Relaxed structures: Cmcm DyCl3(001) on Pm-3m BaSnO3(100)

3 cells of DyCl3(001) on 4 of BaSnO3(100), with [3-10] along [010]; the film is strained by +2.9% and −1.1% in the plane and −1.0% along its normal. The learned potential PET-MAD placed the film on the substrate, for up to three pairs of terminations. DFT then relaxed up to 6 Å on each side of the interface, with the rest of the substrate held and the rest of the film rigid, and the same atoms of each slab alone.

The interface (20 Ba, 45 Cl, 15 Dy, 60 O and 20 Sn atoms), relaxed in r2SCAN+rVV10:
160
Lattice="8.2465 0 0 0 8.2465 0 0 0 56" pbc="T T F"
Sn 2.06 2.06 7.291
O 4.122 2.059 7.272
Sn 6.183 2.06 7.291
O 8.245 2.059 7.272
O 2.064 4.122 7.272
O 6.187 4.122 7.272
Sn 2.06 6.184 7.291
O 4.122 6.182 7.272
Sn 6.183 6.184 7.291
O 8.245 6.182 7.272
O 2.064 8.245 7.272
O 6.187 8.245 7.272
O 2.062 2.061 9.317
O 6.185 2.061 9.317
Ba 4.122 4.12 9.264
Ba 8.245 4.12 9.264
O 2.062 6.184 9.317
O 6.185 6.184 9.317
Ba 4.122 8.243 9.264
Ba 8.245 8.243 9.264
O 0.001 2.061 11.373
Sn 2.062 2.06 11.379
O 4.124 2.061 11.373
Sn 6.186 2.06 11.379
O 2.064 4.122 11.374
O 6.187 4.122 11.374
O 0.001 6.184 11.373
Sn 2.062 6.183 11.379
O 4.124 6.184 11.373
Sn 6.186 6.183 11.379
O 2.064 8.245 11.374
O 6.187 8.245 11.374
Ba 0 0 13.434
Ba 4.123 0 13.434
O 2.062 2.062 13.434
O 6.185 2.062 13.434
Ba 0 4.123 13.434
Ba 4.123 4.123 13.434
O 2.062 6.185 13.434
O 6.185 6.185 13.434
O 2.062 0 15.495
O 6.185 0 15.495
O 0 2.062 15.495
Sn 2.062 2.062 15.495
O 4.123 2.062 15.495
Sn 6.185 2.062 15.495
O 2.062 4.123 15.495
O 6.185 4.123 15.495
O 0 6.185 15.495
Sn 2.062 6.185 15.495
O 4.123 6.185 15.495
Sn 6.185 6.185 15.495
Ba 0 0 17.557
Ba 4.123 0 17.557
O 2.062 2.062 17.557
O 6.185 2.062 17.557
Ba 0 4.123 17.557
Ba 4.123 4.123 17.557
O 2.062 6.185 17.557
O 6.185 6.185 17.557
O 2.062 0 19.619
O 6.185 0 19.619
O 0 2.062 19.619
Sn 2.062 2.062 19.619
O 4.123 2.062 19.619
Sn 6.185 2.062 19.619
O 2.062 4.123 19.619
O 6.185 4.123 19.619
O 0 6.185 19.619
Sn 2.062 6.185 19.619
O 4.123 6.185 19.619
Sn 6.185 6.185 19.619
Ba -0.001 0.001 21.659
Ba 4.122 0.002 21.66
O 2.069 2.054 21.678
O 6.18 2.066 21.679
Ba 4.123 4.123 21.656
Ba 8.245 4.124 21.66
O 2.048 6.198 21.678
O 6.194 6.178 21.678
O 0.004 2.055 23.716
O 4.124 2.064 23.737
O 2.052 4.128 23.703
O 6.189 4.123 23.737
O 4.119 6.188 23.702
O 6.185 8.243 23.717
O 2.061 0.006 23.75
Sn 2.062 2.068 23.757
Sn 6.188 2.058 23.756
Sn 2.058 6.188 23.755
Sn 6.179 6.185 23.757
O 8.24 6.192 23.752
Ba 4.106 4.14 25.64
Ba 0.002 4.113 25.675
Ba 0.001 8.244 25.664
Ba 4.13 8.242 25.675
O 6.217 2.033 25.787
O 2.05 2.104 25.799
O 2.08 6.17 25.788
O 6.141 6.196 25.799
Cl 2.338 0.336 28.679
Cl 5.141 3.106 28.675
Cl 7.91 5.908 28.679
Cl 0.328 2.418 30.112
Cl 3.084 5.163 30.092
Cl 5.829 7.918 30.111
Dy 3.034 2.458 30.264
Dy 5.788 5.213 30.264
Dy 0.298 7.948 30.323
Cl 2.554 0.21 31.834
Cl 5.287 2.959 31.821
Cl 8.036 5.692 31.834
Cl 7.709 0.537 32.878
Cl 2.216 3.282 32.867
Cl 4.965 6.03 32.867
Dy 1.751 0.997 34.432
Cl 4.412 1.089 34.431
Dy 4.5 3.746 34.432
Cl 7.16 3.838 34.431
Dy 7.249 6.494 34.432
Cl 1.663 6.587 34.431
Cl 7.711 0.546 35.973
Cl 2.213 3.295 35.973
Cl 4.962 6.043 35.973
Cl 2.522 0.231 37.08
Cl 5.271 2.979 37.08
Cl 8.02 5.728 37.08
Cl 0.325 2.432 38.623
Dy 2.987 2.523 38.622
Cl 3.074 5.181 38.623
Dy 5.736 5.271 38.622
Cl 5.822 7.929 38.623
Dy 0.238 8.02 38.622
Cl 2.523 0.229 40.163
Cl 5.272 2.978 40.163
Cl 8.021 5.727 40.163
Cl 7.712 0.544 41.271
Cl 2.214 3.292 41.271
Cl 4.963 6.041 41.271
Dy 1.751 0.997 42.813
Cl 4.412 1.089 42.812
Dy 4.5 3.746 42.813
Cl 7.16 3.838 42.812
Dy 7.249 6.494 42.813
Cl 1.663 6.587 42.812
Cl 7.71 0.535 44.361
Cl 2.212 3.284 44.361
Cl 4.961 6.032 44.361
Cl 2.533 0.219 45.463
Cl 5.282 2.968 45.463
Cl 8.031 5.716 45.463
Dy 3.013 2.486 46.991
Dy 5.761 5.235 46.991
Dy 0.264 7.983 46.991
Cl 0.309 2.441 47.119
Cl 3.058 5.19 47.119
Cl 5.807 7.938 47.119
Cl 2.315 0.435 48.651
Cl 5.064 3.184 48.651
Cl 7.812 5.933 48.651

The strained slab of Cmcm DyCl3(001) alone (45 Cl and 15 Dy atoms), relaxed in r2SCAN+rVV10:
60
Lattice="8.2465 0 0 0 8.2465 0 0 0 33.6" pbc="T T F"
Cl 2.287 0.457 6.803
Cl 5.035 3.206 6.803
Cl 7.784 5.955 6.803
Cl 0.28 2.463 8.331
Cl 3.029 5.212 8.331
Cl 5.778 7.961 8.331
Dy 2.994 2.499 8.452
Dy 5.743 5.247 8.452
Dy 0.245 7.996 8.452
Cl 2.511 0.232 9.984
Cl 5.26 2.981 9.984
Cl 8.009 5.73 9.984
Cl 7.691 0.554 11.058
Cl 2.193 3.303 11.058
Cl 4.942 6.051 11.058
Dy 1.729 1.017 12.611
Cl 4.39 1.109 12.61
Dy 4.478 3.766 12.611
Cl 7.139 3.858 12.61
Dy 7.227 6.514 12.611
Cl 1.641 6.606 12.61
Cl 7.689 0.566 14.152
Cl 2.191 3.315 14.152
Cl 4.94 6.063 14.152
Cl 2.5 0.251 15.259
Cl 5.249 2.999 15.259
Cl 7.998 5.748 15.259
Cl 0.303 2.452 16.802
Dy 2.965 2.543 16.801
Cl 3.052 5.201 16.802
Dy 5.714 5.292 16.801
Cl 5.801 7.949 16.802
Dy 0.216 8.04 16.801
Cl 2.501 0.249 18.342
Cl 5.25 2.998 18.342
Cl 7.999 5.747 18.342
Cl 7.69 0.564 19.45
Cl 2.193 3.312 19.45
Cl 4.941 6.061 19.45
Dy 1.729 1.017 20.992
Cl 4.39 1.109 20.991
Dy 4.478 3.766 20.992
Cl 7.139 3.858 20.991
Dy 7.227 6.514 20.992
Cl 1.641 6.606 20.991
Cl 7.688 0.555 22.54
Cl 2.19 3.304 22.54
Cl 4.939 6.052 22.54
Cl 2.512 0.239 23.642
Cl 5.26 2.988 23.642
Cl 8.009 5.737 23.642
Dy 2.991 2.506 25.17
Dy 5.74 5.255 25.17
Dy 0.242 8.003 25.17
Cl 0.288 2.461 25.297
Cl 3.037 5.21 25.297
Cl 5.785 7.958 25.297
Cl 2.293 0.455 26.83
Cl 5.042 3.204 26.83
Cl 7.791 5.953 26.83

The interface (20 Ba, 45 Cl, 15 Dy, 60 O and 20 Sn atoms), relaxed in r2SCAN+rVV10:
160
Lattice="8.2465 0 0 0 8.2465 0 0 0 56" pbc="T T F"
O 2.059 2.06 7.418
O 6.182 2.06 7.418
O 2.059 6.183 7.418
O 6.182 6.183 7.418
Ba 0.001 4.122 7.542
Ba 4.125 4.122 7.542
Ba 0.001 8.245 7.542
Ba 4.125 8.245 7.542
O 0 2.06 9.478
Sn 2.061 2.059 9.457
O 4.123 2.06 9.478
Sn 6.184 2.059 9.457
O 2.062 4.122 9.478
O 6.185 4.122 9.478
O 0 6.183 9.478
Sn 2.061 6.183 9.457
O 4.123 6.183 9.478
Sn 6.184 6.183 9.457
O 2.062 8.245 9.478
O 6.185 8.245 9.478
O 2.061 2.062 11.527
O 6.184 2.062 11.527
O 2.061 6.185 11.527
O 6.184 6.185 11.527
Ba 4.121 4.12 11.556
Ba 8.244 4.12 11.556
Ba 4.121 8.244 11.556
Ba 8.244 8.244 11.556
O 2.062 0 13.591
O 6.185 0 13.591
O 0 2.062 13.591
Sn 2.062 2.062 13.591
O 4.123 2.062 13.591
Sn 6.185 2.062 13.591
O 2.062 4.123 13.591
O 6.185 4.123 13.591
O 0 6.185 13.591
Sn 2.062 6.185 13.591
O 4.123 6.185 13.591
Sn 6.185 6.185 13.591
Ba 0 0 15.652
Ba 4.123 0 15.652
O 2.062 2.062 15.652
O 6.185 2.062 15.652
Ba 0 4.123 15.652
Ba 4.123 4.123 15.652
O 2.062 6.185 15.652
O 6.185 6.185 15.652
O 2.062 0 17.714
O 6.185 0 17.714
O 0 2.062 17.714
Sn 2.062 2.062 17.714
O 4.123 2.062 17.714
Sn 6.185 2.062 17.714
O 2.062 4.123 17.714
O 6.185 4.123 17.714
O 0 6.185 17.714
Sn 2.062 6.185 17.714
O 4.123 6.185 17.714
Sn 6.185 6.185 17.714
Ba 0 0 19.776
Ba 4.123 0 19.776
O 2.062 2.062 19.776
O 6.185 2.062 19.776
Ba 0 4.123 19.776
Ba 4.123 4.123 19.776
O 2.062 6.185 19.776
O 6.185 6.185 19.776
O 6.186 0.002 21.83
O -0.001 2.062 21.83
Sn 2.06 2.065 21.831
O 4.121 2.064 21.846
Sn 6.184 2.064 21.826
O 2.061 4.122 21.816
O 6.185 4.127 21.845
Sn 2.067 6.181 21.828
O 4.126 6.186 21.815
Sn 6.183 6.188 21.83
O 2.062 0 21.862
O 0.001 6.187 21.861
Ba 4.125 0.003 23.936
Ba 8.244 0.006 23.927
O 2.047 2.111 23.9
O 6.184 2.068 23.882
Ba 0 4.125 23.936
Ba 4.126 4.123 23.936
O 2.127 6.121 23.886
O 6.139 6.2 23.897
O 0.017 6.194 25.832
O 2.056 8.233 25.835
O 6.196 0.02 25.937
Sn 2.049 2.054 25.921
O 4.115 2.06 25.924
Sn 6.174 2.076 25.895
O 8.229 2.051 25.946
O 6.191 4.136 25.923
Sn 2.072 6.178 25.898
Sn 6.196 6.201 25.918
O 2.036 4.119 26.048
O 4.132 6.216 26.042
Cl 4.216 4.074 28.644
Cl 1.728 1.29 28.656
Cl 6.996 6.565 28.657
Cl 5.046 0.607 29.913
Cl 7.686 3.243 29.911
Cl 2.115 6.175 29.968
Dy 7.71 0.58 30.152
Dy 2.129 3.46 30.179
Dy 4.831 6.163 30.181
Cl 1.643 1.182 31.747
Cl 7.11 6.649 31.749
Cl 4.353 3.939 31.765
Cl 6.806 1.486 32.743
Cl 1.267 4.265 32.764
Cl 4.026 7.025 32.764
Dy 0.814 1.979 34.334
Cl 3.474 2.071 34.334
Dy 3.563 4.728 34.334
Cl 6.223 4.82 34.334
Dy 6.312 7.477 34.334
Cl 0.726 7.569 34.334
Cl 6.774 1.528 35.875
Cl 1.276 4.277 35.875
Cl 4.025 7.026 35.875
Cl 1.585 1.213 36.982
Cl 4.334 3.962 36.982
Cl 7.083 6.711 36.982
Cl 4.886 0.666 38.525
Dy 7.548 0.756 38.525
Cl 7.634 3.414 38.525
Dy 2.05 3.505 38.525
Cl 2.137 6.163 38.525
Dy 4.799 6.254 38.525
Cl 1.586 1.212 40.065
Cl 4.335 3.961 40.065
Cl 7.084 6.709 40.065
Cl 6.775 1.526 41.173
Cl 1.277 4.275 41.173
Cl 4.026 7.024 41.173
Dy 0.814 1.979 42.715
Cl 3.474 2.071 42.715
Dy 3.563 4.728 42.715
Cl 6.223 4.82 42.715
Dy 6.312 7.477 42.715
Cl 0.726 7.569 42.715
Cl 6.773 1.517 44.263
Cl 1.275 4.266 44.263
Cl 4.024 7.015 44.263
Cl 1.596 1.201 45.365
Cl 4.345 3.95 45.365
Cl 7.094 6.699 45.365
Dy 7.573 0.72 46.893
Dy 2.075 3.468 46.893
Dy 4.824 6.217 46.893
Cl 4.87 0.674 47.021
Cl 7.619 3.423 47.021
Cl 2.121 6.172 47.021
Cl 1.378 1.418 48.553
Cl 4.127 4.167 48.553
Cl 6.875 6.916 48.553
